Relaxed structures from a DFT study of interstitial Cl in amorphous InGaZnO4 (cooled at 270 K/ps)

They can include metastable forms and reference structures, such as a clean host or a free molecule. Learned potentials proposed many of the starting structures, and made any amorphous part.

A periodic cell (1 Cl, 24 Ga, 24 In, 96 O and 24 Zn atoms, charge -1), relaxed in r2SCAN:
169
Lattice="12.9558 0 0 0 12.9558 0 0 0 12.9558" pbc="T T T"
O 4.524 4.447 0.16
Ga 10.128 4.931 0.294
O 10.546 1.146 0.601
Zn 7.467 3.404 0.594
Zn 4.355 2.307 0.678
O 9.335 6.526 0.653
Ga 1.767 10.638 0.788
O 5.935 10.729 0.778
Ga 5.247 6.095 0.861
O 7.868 0.029 0.967
O 11.731 4.363 1.017
O 9.297 3.482 1.065
Cl 9.421 10.039 1.145
Zn 12.064 12.746 1.125
O 2.589 1.401 1.228
O 12.863 10.743 1.22
O 3.698 7.001 1.319
In 0.41 5.646 1.409
O 1.736 4.051 1.52
O 12.196 7.442 1.53
O 4.992 0.266 1.603
Ga 10.939 2.712 1.666
O 6.07 2.724 1.759
O 12.63 1.579 1.98
Ga 6.592 0.938 2.084
O 2.96 10.152 2.053
Ga 1.318 2.391 2.154
Zn 10.21 7.07 2.188
O 6.154 5.563 2.353
Zn 3.728 8.356 2.646
Ga 6.007 10.463 2.648
Zn 8.985 12.481 2.634
Zn 3.43 0.444 2.846
O 5.673 8.684 2.85
In 11.502 10.282 2.848
O 10.908 12.283 2.815
Ga 5.697 3.973 3.17
O 1.142 6.292 3.291
O 7.631 11.126 3.3
O 7.823 1.007 3.437
O 10.441 8.547 3.399
O 10.691 2.649 3.478
Zn 11.713 1.04 3.676
O 3.95 3.936 3.667
Zn 6.239 7.042 3.677
Zn 2.782 5.492 3.79
O 10.837 5.944 3.822
Ga 3.054 10.7 3.841
O 4.824 11.379 3.792
O 1.621 2.047 3.949
In 12.468 7.412 3.896
O 2.115 12.244 3.913
O 0.033 9.493 4.017
O 4.439 1.412 4.254
O 7.002 3.718 4.425
O 3.054 8.985 4.451
Zn 10.9 4.154 4.652
O 4.487 6.518 4.657
Ga 8.012 2.194 4.817
O 7.726 6.769 4.814
Ga 3.1 2.708 4.899
In 9.542 7.715 5.133
Ga 8.072 11.064 5.055
In 5.261 12.834 5.331
O 12.224 0.536 5.399
O 9.205 12.548 5.434
In 1.351 0.378 5.516
O 2.283 4.429 5.569
Ga 4.094 8.067 5.648
O 9.326 3.163 5.744
O 9.039 9.689 5.698
In 8.103 4.965 5.77
Zn 12.485 9.578 5.844
O 11.585 7.786 5.91
O 6.827 1.477 6.161
O 6.754 11.65 6.229
Zn 3.902 5.392 6.301
Ga 10.845 12.704 6.277
O 11.972 4.32 6.42
O 5.365 9.17 6.374
O 2.632 1.705 6.464
O 9.68 6.098 6.644
O 3.802 12.142 6.638
Ga 0.909 4.521 6.84
O 11.376 11.014 6.788
O 3.219 7.089 6.931
Ga 11.536 6.232 7.046
O 0.953 9.546 7.096
In 7.998 0.053 7.281
O 0.42 6.265 7.328
Zn 10.682 2.833 7.534
O 10.074 0.825 7.634
O 4.832 4.334 7.567
O 7.352 4.467 7.598
O 0.936 12.603 7.565
Ga 6.597 8.627 7.685
In 9.681 9.909 7.707
In 6.264 2.664 7.829
In 4.411 10.586 7.829
O 8.368 8.298 7.863
In 1.632 7.845 7.971
In 3.023 0.459 8.247
O 1.759 3.859 8.307
O 5.721 7.152 8.299
In 12.884 10.753 8.409
Zn 8.938 6.541 8.489
O 12.295 2.302 8.677
O 8.681 11.481 8.741
Ga 0.035 0.661 8.843
Ga 6.242 5.443 8.779
O 3.21 9.175 8.846
O 11.311 9.3 8.81
O 4.544 1.807 8.864
O 10.928 6.552 8.938
O 6.091 9.947 8.867
O 7.419 1.106 9.006
O 9.864 3.848 8.984
In 3.641 3.823 9.183
O 3.786 11.851 9.458
O 11.787 12.371 9.553
In 9.77 0.119 9.708
In 4.184 7.546 9.742
O 1.608 1.009 9.848
O 7.776 5.838 9.838
O 2.076 6.95 9.832
Ga 10.983 4.948 9.922
In 0.817 3.125 10.049
O 6.311 3.393 9.97
Zn 7.085 11.029 10.017
O 4.757 5.546 10.062
Ga 11.061 8.141 10.185
O 0.868 10.555 10.215
O 12.729 4.877 10.37
In 8.398 3.581 10.546
In 5.864 1.277 10.601
In 2.844 10.405 10.665
Ga 0.773 6.312 10.907
O 9.365 8.06 10.885
O 10.085 1.727 10.994
O 2.679 3.646 10.964
O 12.341 7.44 11.294
Zn 12.428 11.396 11.252
O 9.933 4.915 11.429
O 6.111 12.278 11.386
Zn 5.553 4.502 11.482
O 4.094 8.79 11.519
O 11.286 9.886 11.593
O 8.97 12.224 11.612
O 7.439 9.98 11.682
In 8.107 6.673 11.819
Zn 9.374 9.84 11.752
Zn 11.799 1.585 11.935
O 4.195 1.276 11.973
O 7.563 2.022 11.981
O 0.497 2.469 12.024
In 1.957 0.883 12.051
O 7.327 4.734 12.219
O 12.914 12.859 12.336
Ga 9.024 0.963 12.483
Zn 5.822 9.098 12.545
O 2.718 11.742 12.506
O 1.566 6.123 12.576
Zn 2.568 4.358 12.718
O 6.225 7.22 12.69
Zn 2.825 7.74 12.739
O 1.54 9.158 12.657
Ga 7.343 11.612 12.671
Zn 4.607 12.337 12.834
In 12.456 8.791 12.919

A periodic cell (1 Cl, 24 Ga, 24 In, 96 O and 24 Zn atoms, charge -1), relaxed in HSE06:
169
Lattice="12.9558 0 0 0 12.9558 0 0 0 12.9558" pbc="T T T"
O 4.517 4.465 0.158
Ga 10.12 4.918 0.298
O 10.554 1.153 0.591
Zn 7.481 3.401 0.58
Zn 4.362 2.289 0.68
O 9.326 6.509 0.651
Ga 1.765 10.638 0.785
O 5.952 10.739 0.78
Ga 5.243 6.107 0.855
O 7.873 0.048 0.957
O 11.727 4.359 1.007
O 9.3 3.48 1.086
Zn 12.072 12.739 1.126
O 2.594 1.396 1.222
Cl 9.405 10.044 1.154
O 12.866 10.734 1.23
O 3.708 7.03 1.307
In 0.397 5.633 1.406
O 1.717 4.042 1.51
O 12.191 7.432 1.518
O 5 0.287 1.6
Ga 10.948 2.709 1.664
O 6.077 2.735 1.754
O 12.641 1.566 1.97
Ga 6.603 0.95 2.075
Ga 1.322 2.381 2.143
O 2.955 10.167 2.053
Zn 10.201 7.079 2.178
O 6.13 5.572 2.352
Zn 3.751 8.38 2.64
Ga 6.03 10.471 2.647
Zn 8.982 12.485 2.626
In 11.505 10.278 2.841
O 10.909 12.269 2.812
Zn 3.436 0.455 2.857
O 5.689 8.699 2.862
Ga 5.679 3.984 3.162
O 1.109 6.271 3.287
O 7.646 11.127 3.311
O 7.819 1.023 3.437
O 10.431 8.558 3.389
O 10.74 2.654 3.474
Zn 11.725 1.031 3.672
O 3.941 3.931 3.68
Zn 6.24 7.041 3.68
Zn 2.753 5.477 3.802
O 10.825 5.957 3.82
Ga 3.075 10.708 3.836
O 4.84 11.388 3.783
O 1.63 2.033 3.936
In 12.453 7.407 3.88
O 2.136 12.242 3.942
O 0.006 9.473 4.018
O 4.441 1.404 4.277
O 6.964 3.743 4.432
O 3.071 9 4.452
Zn 10.884 4.16 4.649
O 4.478 6.526 4.66
Ga 7.972 2.224 4.807
O 7.741 6.765 4.803
Ga 3.092 2.694 4.9
In 9.549 7.708 5.117
Ga 8.089 11.058 5.063
In 5.267 12.826 5.333
O 12.235 0.504 5.392
In 1.352 0.369 5.523
O 9.221 12.529 5.453
O 2.27 4.421 5.577
O 9.298 3.195 5.699
Ga 4.09 8.07 5.651
O 9.031 9.667 5.713
In 8.091 4.977 5.777
O 11.583 7.761 5.894
Zn 12.476 9.554 5.85
O 6.83 1.493 6.163
O 6.773 11.672 6.215
Zn 3.895 5.39 6.294
Ga 10.858 12.694 6.286
O 11.963 4.319 6.438
O 5.351 9.164 6.4
O 2.619 1.692 6.462
O 9.666 6.115 6.65
O 3.837 12.148 6.66
O 11.376 11.003 6.799
Ga 0.9 4.526 6.85
O 3.213 7.09 6.926
Ga 11.524 6.226 7.048
O 0.926 9.515 7.119
In 8.006 0.073 7.271
O 0.406 6.262 7.341
O 10.087 0.828 7.632
Zn 10.717 2.826 7.573
O 4.824 4.339 7.573
O 7.328 4.477 7.594
O 0.948 12.585 7.565
Ga 6.586 8.646 7.714
In 9.673 9.914 7.708
In 6.253 2.669 7.827
In 4.402 10.584 7.842
O 8.352 8.326 7.906
In 1.635 7.828 7.97
In 3.037 0.458 8.244
O 1.755 3.86 8.308
O 5.723 7.174 8.343
In 12.878 10.736 8.413
Zn 8.93 6.564 8.496
O 12.324 2.28 8.69
O 8.7 11.505 8.726
Ga 0.069 0.644 8.848
Ga 6.228 5.45 8.781
O 3.214 9.166 8.845
O 11.282 9.311 8.832
O 4.533 1.82 8.861
O 10.918 6.544 8.947
O 6.101 10.001 8.852
O 7.368 1.106 8.971
O 9.864 3.835 9.005
In 3.634 3.819 9.174
O 3.764 11.842 9.455
O 11.816 12.357 9.546
In 9.813 0.093 9.697
In 4.164 7.539 9.75
O 1.632 1.006 9.844
O 7.771 5.83 9.842
O 2.062 6.958 9.835
Ga 10.976 4.945 9.935
In 0.826 3.124 10.049
O 6.3 3.392 9.971
Zn 7.101 11.061 10.017
O 4.744 5.547 10.052
Ga 11.049 8.134 10.19
O 0.873 10.533 10.205
O 12.723 4.866 10.372
In 8.371 3.619 10.533
In 5.867 1.288 10.59
In 2.84 10.402 10.653
O 2.674 3.678 10.948
Ga 0.763 6.303 10.904
O 9.366 8.041 10.913
O 10.131 1.675 10.973
O 12.341 7.441 11.283
Zn 12.443 11.373 11.253
O 9.926 4.894 11.436
O 6.119 12.307 11.391
Zn 5.538 4.513 11.478
O 4.085 8.792 11.506
O 11.289 9.876 11.622
O 8.967 12.224 11.603
O 7.438 10 11.674
In 8.099 6.666 11.83
Zn 9.371 9.822 11.774
Zn 11.827 1.55 11.935
O 7.605 2.042 11.949
In 1.968 0.868 12.044
O 4.198 1.287 11.96
O 0.523 2.44 12.003
O 7.313 4.74 12.217
O 12.939 12.833 12.34
Ga 9.049 0.965 12.451
Zn 5.828 9.109 12.526
O 2.724 11.733 12.5
O 1.545 6.126 12.578
Zn 2.565 4.369 12.714
O 6.23 7.227 12.687
Zn 2.811 7.743 12.735
O 1.527 9.158 12.668
Ga 7.35 11.626 12.667
Zn 4.612 12.349 12.833
In 12.461 8.772 12.917

A periodic cell (24 Ga, 24 In, 96 O and 24 Zn atoms), relaxed in r2SCAN:
168
Lattice="12.9558 0 0 0 12.9558 0 0 0 12.9558" pbc="T T T"
O 4.477 4.384 0.195
O 10.617 1.284 0.486
Ga 10.03 4.994 0.472
Zn 4.345 2.301 0.641
Zn 7.486 3.344 0.59
O 9.141 6.559 0.636
Ga 1.869 10.641 0.78
O 5.976 10.683 0.829
Ga 5.215 6.034 0.876
O 7.855 0.018 0.973
Zn 12.248 12.902 1.002
O 10.412 9.461 1.077
O 2.58 1.403 1.171
O 11.65 4.415 1.171
O 9.233 3.534 1.267
O 3.666 6.962 1.303
O 0.134 11.089 1.283
In 0.407 5.627 1.376
O 1.73 4.05 1.507
O 12.211 7.383 1.527
O 4.916 0.167 1.609
O 6.069 2.638 1.721
Ga 10.906 2.739 1.738
Zn 10.072 7.682 1.788
O 12.628 1.617 2.001
O 3.103 10.157 2.016
Ga 6.502 0.85 2.068
Ga 1.334 2.397 2.137
O 6.146 5.478 2.349
In 11.551 10.42 2.54
Zn 3.775 8.324 2.61
Zn 8.926 12.47 2.621
Ga 6.125 10.334 2.675
O 10.821 12.33 2.665
Zn 3.381 0.465 2.839
O 5.744 8.56 2.811
Ga 5.661 3.881 3.133
O 7.847 10.871 3.221
O 1.007 6.143 3.362
O 7.612 0.751 3.522
O 10.284 7.058 3.542
Zn 11.703 0.889 3.624
O 10.643 2.499 3.553
O 3.905 3.855 3.575
Zn 6.223 6.913 3.708
Zn 2.73 5.42 3.789
In 12.344 7.303 3.82
Ga 3.207 10.686 3.813
O 4.998 11.267 3.831
O 1.685 1.953 3.905
O 12.536 9.391 3.932
O 2.195 12.178 3.925
O 4.494 1.355 4.226
O 6.906 3.555 4.433
O 3.075 8.962 4.402
O 4.42 6.447 4.598
Ga 7.878 2 4.822
Ga 3.154 2.636 4.875
Ga 8.191 11.007 5.015
O 7.513 6.629 5.069
Zn 10.967 3.319 5.234
In 9.364 7.558 5.326
In 5.362 12.774 5.302
O 12.22 0.54 5.411
In 1.368 0.323 5.492
O 9.242 12.525 5.469
O 2.369 4.358 5.567
Ga 4.069 8.001 5.605
O 9.26 9.637 5.55
O 9.153 2.892 5.79
In 8.065 4.749 5.764
Zn 12.352 9.446 5.82
O 11.552 7.612 5.887
O 6.774 1.295 6.211
O 6.862 11.489 6.218
O 12.158 4.335 6.266
Zn 3.981 5.34 6.277
O 5.414 9.046 6.306
Ga 10.881 12.646 6.316
O 2.676 1.625 6.429
O 9.739 5.803 6.582
O 3.92 12.04 6.592
Ga 1.01 4.505 6.828
O 11.41 10.954 6.792
O 3.21 7.012 6.885
Ga 11.582 6.087 7.038
O 0.934 9.42 6.951
In 8.009 12.848 7.383
O 4.887 4.265 7.548
O 0.437 6.181 7.458
O 1.044 12.502 7.534
O 8.447 8.078 7.582
Ga 6.645 8.429 7.573
In 9.724 9.77 7.637
O 7.414 4.36 7.674
O 10.079 0.505 7.835
In 6.292 2.563 7.834
In 4.59 10.499 7.77
In 1.666 7.803 7.953
In 3.129 0.357 8.167
O 5.718 7.031 8.248
O 1.808 3.784 8.301
In 0.025 10.615 8.344
Zn 8.939 6.276 8.39
Zn 10.502 2.195 8.664
O 11.353 9.19 8.738
O 4.559 1.739 8.835
O 12.405 2.133 8.798
Ga 6.211 5.341 8.77
O 3.306 9.133 8.76
O 6.212 9.718 8.842
O 8.682 11.211 8.819
Ga 0.214 0.512 8.892
O 10.868 6.476 8.944
O 7.347 1.019 8.982
In 3.69 3.718 9.161
O 9.835 3.845 9.169
O 3.994 11.8 9.395
O 11.998 12.163 9.518
In 4.217 7.507 9.734
O 1.768 0.932 9.83
O 7.755 5.811 9.841
O 2.087 6.985 9.852
In 9.976 12.456 9.893
O 6.243 3.325 10.002
In 0.885 3.108 10.054
Ga 10.975 4.993 10.086
O 4.732 5.497 10.051
O 1.011 10.357 10.139
Zn 7.136 10.686 10.139
Ga 11.017 8.126 10.166
O 12.752 4.844 10.363
In 5.88 1.141 10.553
In 8.28 3.68 10.611
In 2.992 10.399 10.575
O 10.233 1.388 10.765
Ga 0.759 6.322 10.878
O 2.773 3.523 10.976
O 9.374 8.066 10.966
O 12.272 7.374 11.291
Zn 12.694 11.261 11.255
O 6.192 12.135 11.373
Zn 5.452 4.429 11.497
O 4.1 8.775 11.518
O 11.335 9.908 11.474
O 9.93 4.85 11.583
Zn 11.871 1.577 11.809
In 8.029 6.679 11.799
O 9.094 12.073 11.819
O 7.705 2.001 11.935
O 7.577 9.857 11.905
In 2.048 0.88 12.003
O 4.291 1.192 11.972
O 0.55 2.476 12.023
O 7.234 4.709 12.248
Zn 9.521 9.686 12.169
O 0.05 12.872 12.166
Ga 9.124 0.923 12.403
O 2.786 11.679 12.422
O 1.56 6.089 12.538
Zn 2.532 4.325 12.686
O 6.141 7.168 12.67
Zn 2.786 7.728 12.72
Zn 5.8 9.047 12.661
Ga 7.373 11.566 12.718
O 1.451 9.108 12.801
Zn 4.642 12.256 12.841
In 12.364 8.746 12.906
